Relaxed surfaces of Tb2Zn2Ga3 (Cmcm)

Miller indices refer to the conventional cell with roughly a = 4.0 Å, b = 32.6 Å, c = 4.2 Å. A slab's termination, or an adsorbate's site, needn't be the most stable one. Unless it was free, the lattice is the bulk crystal's, which may come from another functional.

A (151) slab (24 Ga, 16 Tb and 16 Zn atoms), relaxed in r2SCAN with the first 28 atoms held:
56
Lattice="5.8261 0 0 1.1787 17.8175 0 0 0 24.7863" pbc="T T F"
Ga 4.626 13.841 10.347
Ga 3.114 17.69 10.475
Ga 0.423 3.84 10.656
Zn 4.737 7.72 10.797
Tb 1.713 14.823 10.786
Tb 4.848 1.033 10.994
Tb 3.336 4.912 11.135
Zn 3.225 11.855 11.053
Zn 6.138 11.907 11.076
Tb 1.824 8.939 11.343
Zn 4.626 16.042 11.332
Ga 1.935 2.105 11.474
Ga 0.423 6.072 11.654
Ga 4.737 9.921 11.782
Ga 1.824 12.652 13.004
Ga 6.138 16.502 13.132
Ga 3.447 2.651 13.313
Tb 4.737 13.634 13.443
Zn 1.935 6.531 13.454
Zn 3.336 10.718 13.733
Zn 6.249 10.666 13.71
Tb 3.225 17.661 13.651
Tb 0.534 3.723 13.792
Tb 4.848 7.751 14
Zn 1.824 14.853 13.989
Ga 4.959 0.916 14.131
Ga 3.447 4.883 14.311
Ga 1.935 8.732 14.439
Ga 1.638 14.932 7.707
Ga 4.376 0.914 7.965
Ga 3.008 4.924 8.065
Zn 5.875 13.075 8.215
Tb 4.527 15.96 8.19
Zn 3.275 13.076 8.261
Tb 1.775 2.244 8.385
Zn 1.454 8.84 8.429
Tb 6.133 6.036 8.55
Ga 4.735 3.278 8.695
Zn 1.513 17.169 8.651
Ga 3.281 7.254 8.833
Tb 4.563 10.205 8.818
Ga 1.663 11.25 8.94
Ga 4.898 11.324 15.847
Tb 1.998 12.369 15.968
Ga 3.279 15.319 15.953
Ga 0.647 1.478 16.091
Zn 5.048 5.404 16.135
Tb 6.254 16.537 16.236
Tb 3.607 2.512 16.402
Zn 5.107 13.734 16.357
Zn 3.285 9.497 16.526
Tb 2.033 6.613 16.596
Zn 0.686 9.499 16.572
Ga 3.553 17.649 16.722
Ga 1.006 3.842 16.821
Ga 4.922 7.641 17.079

A (131) slab (24 Ga, 16 Tb and 16 Zn atoms), relaxed in r2SCAN:
56
Lattice="5.8261 0 0 -1.6232 16.8395 0 0 0 26.8119" pbc="T T F"
Ga -0.426 15.357 8.066
Tb 2.731 16.677 8.174
Ga 1.759 11.602 8.25
Tb -1.166 12.595 8.499
Ga 1.205 0.959 8.656
Zn 1.53 13.943 8.844
Zn 0.175 9.856 8.988
Zn 3.416 9.914 9.118
Zn 1.491 5.763 9.896
Ga 1.803 8.173 9.89
Tb 4.7 7.201 10.031
Ga 3.161 1.893 10.079
Ga 3.402 14.762 10.32
Tb 0.38 3.109 10.39
Ga 3.249 4.259 10.722
Ga 4.978 0.375 11.033
Ga -0.968 10.954 11.042
Tb 0.492 15.939 10.971
Tb 1.957 11.999 11.38
Zn -1.029 13.294 11.659
Zn 3.324 9.145 11.89
Zn 0.6 9.202 11.956
Zn 4.935 5.085 12.288
Tb 2.017 6.383 12.761
Ga 0.584 1.162 12.873
Ga 4.904 7.448 12.975
Tb 3.549 2.308 13.217
Ga 0.576 14.023 13.327
Ga 0.603 3.571 13.485
Tb 3.456 15.286 13.595
Ga 2.1 10.146 13.837
Ga 0.595 16.432 13.939
Tb -0.839 11.211 14.051
Zn 2.07 12.51 14.524
Zn 0.579 8.393 14.856
Zn 3.681 8.449 14.922
Zn 2.207 4.3 15.153
Tb 5.048 5.595 15.432
Ga 3.651 0.38 15.779
Tb 0.687 1.656 15.84
Ga 2.146 6.641 15.77
Ga 3.756 13.336 16.09
Tb 0.798 14.486 16.422
Ga 3.603 2.832 16.491
Ga 3.844 15.702 16.733
Tb 2.305 10.393 16.781
Ga -0.624 9.421 16.922
Zn -0.312 11.832 16.916
Zn 3.588 7.681 17.693
Zn 1.004 7.738 17.824
Zn -0.351 3.651 17.968
Ga -0.026 16.636 18.156
Tb 2.344 4.999 18.313
Tb 4.274 0.917 18.638
Ga 5.246 5.992 18.561
Ga 1.604 2.237 18.746

A (190) slab (24 Ga, 16 Tb and 16 Zn atoms), relaxed in r2SCAN with the first 28 atoms held:
56
Lattice="4.1975 0 0 0 24.3942 0 0 0 24.766" pbc="T T F"
Zn 1.049 5.137 10.384
Ga 1.049 2.615 10.595
Zn 3.148 10.735 10.581
Ga 1.049 16.146 10.57
Ga 3.148 21.621 10.631
Tb 1.049 8.339 10.932
Tb 3.148 13.857 11.042
Tb 1.049 19.268 11.03
Tb 3.148 0.393 11.14
Ga 1.049 11.505 11.442
Ga 3.148 6.116 11.478
Ga 3.148 16.979 11.502
Zn 1.049 22.39 11.491
Zn 3.148 3.594 11.689
Zn 1.049 2.126 13.077
Zn 3.148 7.724 13.275
Ga 1.049 13.135 13.264
Ga 3.148 18.609 13.324
Ga 1.049 23.998 13.288
Tb 1.049 5.327 13.626
Tb 3.148 10.846 13.736
Tb 1.049 16.257 13.724
Tb 3.148 21.775 13.834
Ga 1.049 8.493 14.135
Ga 3.148 3.104 14.171
Ga 3.148 13.968 14.196
Zn 1.049 19.379 14.185
Zn 3.148 0.583 14.382
Ga 1.049 5.518 7.822
Zn 1.049 8.078 7.907
Ga 1.049 18.881 7.938
Zn 3.148 13.489 8.114
Ga 3.148 24.234 8.132
Tb 1.049 11.374 8.378
Tb 3.148 16.836 8.37
Tb 1.049 22.19 8.379
Ga 3.148 9.291 8.503
Tb 3.148 3.474 8.596
Ga 1.049 14.522 8.693
Ga 3.148 19.965 8.686
Zn 1.049 0.897 8.833
Zn 3.148 6.67 8.861
Zn 3.148 4.823 15.933
Zn 1.049 23.444 15.905
Ga 1.049 10.149 16.08
Ga 3.148 15.592 16.073
Tb 1.049 2.246 16.17
Ga 1.049 20.823 16.263
Tb 3.148 7.924 16.387
Tb 1.049 13.278 16.396
Tb 3.148 18.74 16.388
Ga 1.049 5.88 16.634
Zn 1.049 16.625 16.652
Ga 3.148 11.233 16.828
Ga 3.148 0.202 16.944
Zn 3.148 22.036 16.859

A (170) slab (24 Ga, 16 Tb and 16 Zn atoms), relaxed in r2SCAN with the first 24 atoms held:
56
Lattice="4.1975 0 0 0 21.5518 0 0 0 28.0145" pbc="T T F"
Tb 3.148 9.498 11.558
Zn 3.148 12.743 11.702
Ga 1.049 0.854 12.073
Tb 1.049 4.009 12.139
Zn 1.049 7.164 12.206
Zn 3.148 17.039 12.76
Tb 3.148 20.194 12.827
Ga 3.148 1.797 12.893
Zn 1.049 11.46 13.264
Tb 1.049 14.705 13.408
Ga 1.049 17.91 13.517
Ga 1.049 8.984 13.788
Ga 3.148 12.568 14.227
Ga 3.148 3.642 14.497
Tb 3.148 6.847 14.607
Zn 3.148 10.092 14.751
Ga 1.049 19.755 15.122
Tb 1.049 1.358 15.188
Zn 1.049 4.513 15.254
Zn 3.148 14.387 15.809
Tb 3.148 17.543 15.876
Ga 3.148 20.698 15.942
Zn 1.049 8.809 16.312
Tb 1.049 12.054 16.457
Ga 1.049 15.199 8.041
Zn 3.148 16.514 8.555
Tb 3.148 13.11 8.695
Ga 3.148 8.251 8.8
Ga 1.049 3.082 9.136
Tb 1.049 6.319 9.062
Zn 1.049 9.425 9.348
Tb 3.148 1.152 9.786
Ga 3.148 4.253 9.784
Zn 3.148 19.321 9.758
Zn 1.049 14.155 10.423
Tb 1.049 17.396 10.503
Ga 1.049 20.457 10.469
Ga 1.049 11.611 10.559
Ga 3.148 15.261 11.092
Ga 3.148 6.343 11.254
Ga 1.049 15.209 16.761
Ga 1.049 6.291 16.923
Ga 3.148 1.095 17.546
Tb 3.148 4.155 17.512
Ga 3.148 9.941 17.455
Zn 3.148 7.397 17.591
Ga 1.049 17.298 18.23
Tb 1.049 20.4 18.229
Zn 1.049 2.231 18.256
Zn 3.148 12.127 18.666
Ga 3.148 18.47 18.878
Tb 3.148 15.233 18.953
Ga 1.049 13.301 19.215
Tb 1.049 8.442 19.319
Zn 1.049 5.038 19.46
Ga 3.148 6.352 19.973

A (111) slab (24 Ga, 16 Tb and 16 Zn atoms), relaxed in r2SCAN:
56
Lattice="5.8261 0 0 1.401 16.3285 0 0 0 26.7108" pbc="T T F"
Ga 2.048 9.762 7.583
Tb 4.926 10.833 7.936
Zn 1.828 12.103 8.086
Tb 2.999 1.963 8.583
Ga 5.676 0.724 8.666
Zn 6.357 8.349 8.928
Ga 5.648 3.227 8.962
Zn 3.621 8.347 8.962
Ga 3.499 13.291 9.415
Tb 6.383 14.394 9.606
Ga 3.254 15.708 9.736
Ga 2.08 6.718 10.096
Tb 4.969 5.793 10.198
Zn 1.735 4.273 10.256
Ga 5.039 9.641 10.69
Tb 2.127 10.736 10.843
Zn 4.95 12.036 10.901
Ga 3.694 0.496 11.073
Ga 3.713 3.056 11.232
Tb 0.816 1.658 11.463
Zn 3.563 8.003 11.889
Zn 0.811 8.086 11.888
Ga 6.542 13.037 12.406
Tb 3.604 14.29 12.554
Ga 6.493 15.5 12.601
Zn 5.301 4.044 12.786
Tb 2.297 5.388 13.087
Ga 5.178 6.451 13.133
Ga 2.272 9.358 13.577
Tb 5.152 10.422 13.624
Zn 2.149 11.765 13.925
Ga 0.956 0.31 14.11
Tb 3.845 1.519 14.157
Ga 0.908 2.772 14.305
Zn 0.812 7.723 14.823
Zn 3.886 7.807 14.822
Tb 6.634 14.152 15.248
Ga 3.736 12.754 15.479
Ga 3.756 15.314 15.638
Zn 2.499 3.773 15.81
Tb 5.323 5.073 15.868
Ga 2.41 6.168 16.02
Tb 2.48 10.017 16.512
Zn 5.715 11.537 16.455
Ga 5.369 9.092 16.615
Ga 4.195 0.102 16.975
Tb 1.066 1.416 17.105
Ga 3.95 2.518 17.295
Zn 3.828 7.463 17.748
Ga 1.801 12.583 17.749
Zn 1.092 7.461 17.783
Ga 1.774 15.085 18.045
Tb 4.45 13.846 18.127
Zn 5.621 3.706 18.625
Tb 2.523 4.977 18.775
Ga 5.402 6.048 19.128

A (101) slab (48 Ga, 32 Tb and 32 Zn atoms), relaxed in r2SCAN with the first 42 atoms held:
112
Lattice="5.8261 0 0 0 32.527 0 0 0 27.0238" pbc="T T F"
Ga 0.867 0.625 12.056
Tb 3.78 1.799 12.056
Ga 0.867 3.07 12.056
Zn 0.867 8.104 12.056
Zn 3.78 8.16 12.056
Ga 3.78 13.194 12.056
Tb 0.867 14.464 12.056
Ga 3.78 15.639 12.056
Zn 3.78 20.488 12.056
Tb 0.867 21.824 12.056
Ga 3.78 22.899 12.056
Ga 0.867 25.891 12.056
Tb 3.78 26.967 12.056
Zn 0.867 28.303 12.056
Zn 2.379 4.224 13.512
Tb 5.292 5.56 13.512
Ga 2.379 6.636 13.512
Ga 5.292 9.628 13.512
Tb 2.379 10.703 13.512
Zn 5.292 12.039 13.512
Ga 5.292 16.888 13.512
Tb 2.379 18.063 13.512
Ga 5.292 19.333 13.512
Zn 2.379 24.423 13.512
Zn 5.292 24.367 13.512
Ga 2.379 29.457 13.512
Tb 5.292 30.728 13.512
Ga 2.379 31.902 13.512
Ga 3.891 0.625 14.967
Tb 0.978 1.799 14.967
Ga 3.891 3.07 14.967
Zn 3.891 8.104 14.967
Zn 0.978 8.16 14.967
Ga 0.978 13.194 14.967
Tb 3.891 14.464 14.967
Ga 0.978 15.639 14.967
Zn 0.978 20.488 14.967
Tb 3.891 21.824 14.967
Ga 0.978 22.899 14.967
Ga 3.891 25.891 14.967
Tb 0.978 26.967 14.967
Zn 3.891 28.303 14.967
Ga 2.15 6.87 7.548
Ga 5.084 9.437 7.562
Tb 5.004 5.826 7.801
Tb 2.128 10.518 7.828
Tb 4.609 30.703 7.826
Zn 1.834 4.459 7.892
Zn 4.862 11.857 7.896
Ga 1.466 31.885 8.04
Ga 1.422 29.344 8.087
Ga 0.831 13.199 8.916
Ga 0.774 23.08 8.983
Ga 3.444 0.653 9.13
Tb 0.685 1.948 9.133
Ga 3.565 3.131 9.07
Ga 3.679 25.74 9.133
Zn 3.407 28.175 9.142
Zn 3.667 8.135 9.179
Zn 0.76 8.171 9.184
Tb 3.706 14.388 9.203
Ga 0.545 15.643 9.193
Tb 3.65 22.052 9.244
Tb 0.74 26.704 9.158
Zn 0.502 20.65 9.328
Ga 5.291 29.348 10.37
Ga 2.288 16.882 10.487
Ga 2.265 19.354 10.521
Ga 5.242 31.935 10.463
Zn 5.137 4.241 10.582
Ga 5.179 6.666 10.635
Zn 2.238 12.043 10.579
Tb 5.235 18.041 10.576
Zn 2.248 24.348 10.633
Zn 5.209 24.393 10.626
Tb 2.279 5.621 10.662
Ga 2.279 9.616 10.65
Tb 5.206 10.692 10.656
Tb 2.381 30.688 10.723
Zn 5.7 4.164 16.304
Tb 5.463 10.738 16.347
Zn 2.74 12.063 16.295
Tb 5.361 18.02 16.272
Tb 2.538 5.648 16.368
Zn 2.497 24.385 16.432
Zn 5.406 24.433 16.422
Ga 5.468 29.484 16.433
Tb 2.569 30.694 16.385
Ga 5.597 31.922 16.421
Ga 5.426 6.538 16.483
Ga 2.517 16.822 16.486
Ga 2.507 9.657 16.559
Ga 2.387 19.362 16.627
Ga 1.766 3.127 17.601
Zn 1.43 28.3 17.627
Ga 1.707 0.596 17.692
Tb 4.356 1.806 17.709
Zn 4.138 8.247 17.715
Zn 0.891 8.253 17.725
Ga 4.516 13.136 17.68
Zn 4.374 20.407 17.721
Tb 1.354 14.352 17.85
Tb 1.136 21.976 17.831
Tb 4.1 27.009 17.75
Ga 4.04 22.79 17.935
Ga 4.245 15.562 18.003
Ga 1.127 25.922 18.075
Ga 0.483 19.357 18.94
Ga 0.401 16.831 18.967
Tb 3.106 17.999 19.179
Zn 2.784 24.529 19.171
Zn 5.286 24.558 19.183

A (100) slab (36 Ga, 24 Tb and 24 Zn atoms), relaxed in r2SCAN with the first 28 atoms held:
84
Lattice="4.1975 0 0 0 32.527 0 0 0 25.4809" pbc="T T F"
Tb 3.148 1.799 11.73
Tb 1.049 5.56 11.73
Zn 3.148 8.16 11.73
Ga 1.049 9.628 11.73
Zn 1.049 12.039 11.73
Ga 3.148 13.194 11.73
Ga 3.148 15.639 11.73
Ga 1.049 16.888 11.73
Ga 1.049 19.333 11.73
Zn 3.148 20.488 11.73
Ga 3.148 22.899 11.73
Zn 1.049 24.367 11.73
Tb 3.148 26.967 11.73
Tb 1.049 30.728 11.73
Ga 1.049 0.625 13.751
Ga 1.049 3.07 13.751
Zn 3.148 4.224 13.751
Ga 3.148 6.636 13.751
Zn 1.049 8.104 13.751
Tb 3.148 10.703 13.751
Tb 1.049 14.464 13.751
Tb 3.148 18.063 13.751
Tb 1.049 21.824 13.751
Zn 3.148 24.423 13.751
Ga 1.049 25.891 13.751
Zn 1.049 28.303 13.751
Ga 3.148 29.457 13.751
Ga 3.148 31.902 13.751
Zn 3.148 7.95 7.425
Zn 1.049 24.577 7.425
Ga 1.049 9.286 7.589
Ga 3.148 23.241 7.589
Tb 1.049 5.822 7.812
Tb 3.148 26.705 7.812
Tb 3.148 1.718 7.864
Tb 1.049 30.809 7.864
Zn 1.049 11.799 8.005
Zn 3.148 20.728 8.005
Ga 3.148 15.607 8.119
Ga 1.049 16.92 8.119
Ga 3.148 13.055 8.237
Ga 1.049 19.473 8.237
Ga 1.049 3.165 9.329
Ga 3.148 29.362 9.329
Tb 3.148 10.46 9.634
Tb 1.049 22.067 9.634
Ga 1.049 0.662 9.705
Ga 3.148 6.658 9.694
Ga 1.049 25.869 9.694
Ga 3.148 31.865 9.705
Zn 1.049 8.053 9.828
Tb 1.049 14.41 9.763
Tb 3.148 18.117 9.763
Zn 3.148 24.474 9.828
Zn 3.148 4.226 9.896
Zn 1.049 28.301 9.896
Zn 1.049 12.037 15.585
Zn 3.148 20.49 15.585
Tb 3.148 1.853 15.718
Zn 3.148 8.211 15.653
Zn 1.049 24.316 15.653
Tb 1.049 30.674 15.718
Tb 1.049 5.803 15.847
Ga 1.049 9.606 15.787
Ga 3.148 15.601 15.776
Ga 1.049 16.926 15.776
Ga 3.148 22.921 15.787
Tb 3.148 26.724 15.847
Ga 3.148 13.098 16.151
Ga 1.049 19.429 16.151
Ga 1.049 3.209 17.244
Ga 3.148 29.318 17.244
Ga 1.049 0.657 17.362
Ga 3.148 31.87 17.362
Zn 3.148 4.464 17.476
Zn 1.049 28.063 17.476
Tb 1.049 14.546 17.617
Tb 3.148 17.981 17.617
Tb 3.148 10.441 17.669
Tb 1.049 22.086 17.669
Ga 3.148 6.977 17.892
Ga 1.049 25.55 17.892
Zn 1.049 8.314 18.056
Zn 3.148 24.213 18.056
